Relaxed point defects in CdIr2O6 (P-31m)

Each is one defect in a periodic cell, named by the atoms that it adds and removes. Nearby atoms may have rearranged, and its site needn't be the most stable one. Unless it was free, the lattice is the bulk crystal's, which may come from another functional.

One O vacancy (Cd8Ir16O47), relaxed in r2SCAN:
71
Lattice="-5.1246 0 -9.381 -15.4381 0 -9.345 5.0924 9.1243 18.7801" pbc="T T T"
O -17.274 0 -15.213
Cd -15.363 0 -14.011
O -13.524 0 -12.739
O -16.389 1.656 -12.725
O -14.489 1.642 -10.65
O -17.068 2.915 -10.669
O -12.202 0 -10.588
Cd -10.266 0 -9.378
O -8.411 0 -8.088
O -13.812 2.757 -8.066
O -16.103 4.532 -8.072
O -11.246 1.582 -8.015
Ir -12.864 1.337 -7.016
Ir -7.73 1.51 -7.033
Ir -15.424 3.002 -7.031
Ir -10.315 3.078 -7.018
O -4.206 1.531 -6.08
O -7.069 0 -5.971
O -9.344 1.672 -5.991
O -11.921 2.974 -6.019
O -14.731 4.524 -5.994
O -17.078 6.151 -6.002
Cd -5.192 0 -4.651
Cd -12.874 4.579 -4.671
O -3.272 0 -3.398
O -3.537 2.909 -3.377
O -10.987 4.558 -3.374
O -6.109 1.652 -3.331
O -8.681 2.903 -3.335
O -13.838 6.222 -3.317
Ir -7.73 1.507 -2.294
Ir -2.578 1.506 -2.349
Ir -10.313 3.054 -2.309
Ir -5.149 3.067 -2.324
O -1.896 0 -1.294
O -4.194 1.659 -1.306
O -6.771 2.917 -1.281
O -9.617 4.555 -1.253
O -11.928 6.208 -1.263
O -14.521 7.482 -1.251
Cd -0.01 0 -0.007
Cd -7.746 4.536 0.065
O -0.976 1.605 1.304
O -3.548 2.92 1.324
O -5.821 4.593 1.291
O -8.704 6.205 1.343
O -11.277 7.543 1.385
Ir -5.143 6.123 2.333
Ir -10.347 6.047 2.381
Ir -7.762 7.615 2.366
Ir -12.895 7.788 2.384
O -1.613 2.891 3.368
O -4.449 4.601 3.37
O -6.77 6.234 3.387
O -9.376 7.453 3.408
Cd -2.592 4.546 4.692
O -0.706 4.567 5.989
O -3.57 6.215 6.021
O -0.984 7.469 6.019
O -6.141 7.473 6.068
Ir -2.611 7.619 7.05
Ir -5.182 6.057 7.075
Ir -0.031 6.07 7.054
Ir -7.762 7.618 7.105
O 0.664 4.57 8.11
O -1.662 6.21 8.075
O -4.226 7.466 8.093
Cd 2.534 4.589 9.428
O 1.594 6.368 10.678
O -1.008 7.52 10.703
O 0.887 7.594 12.701
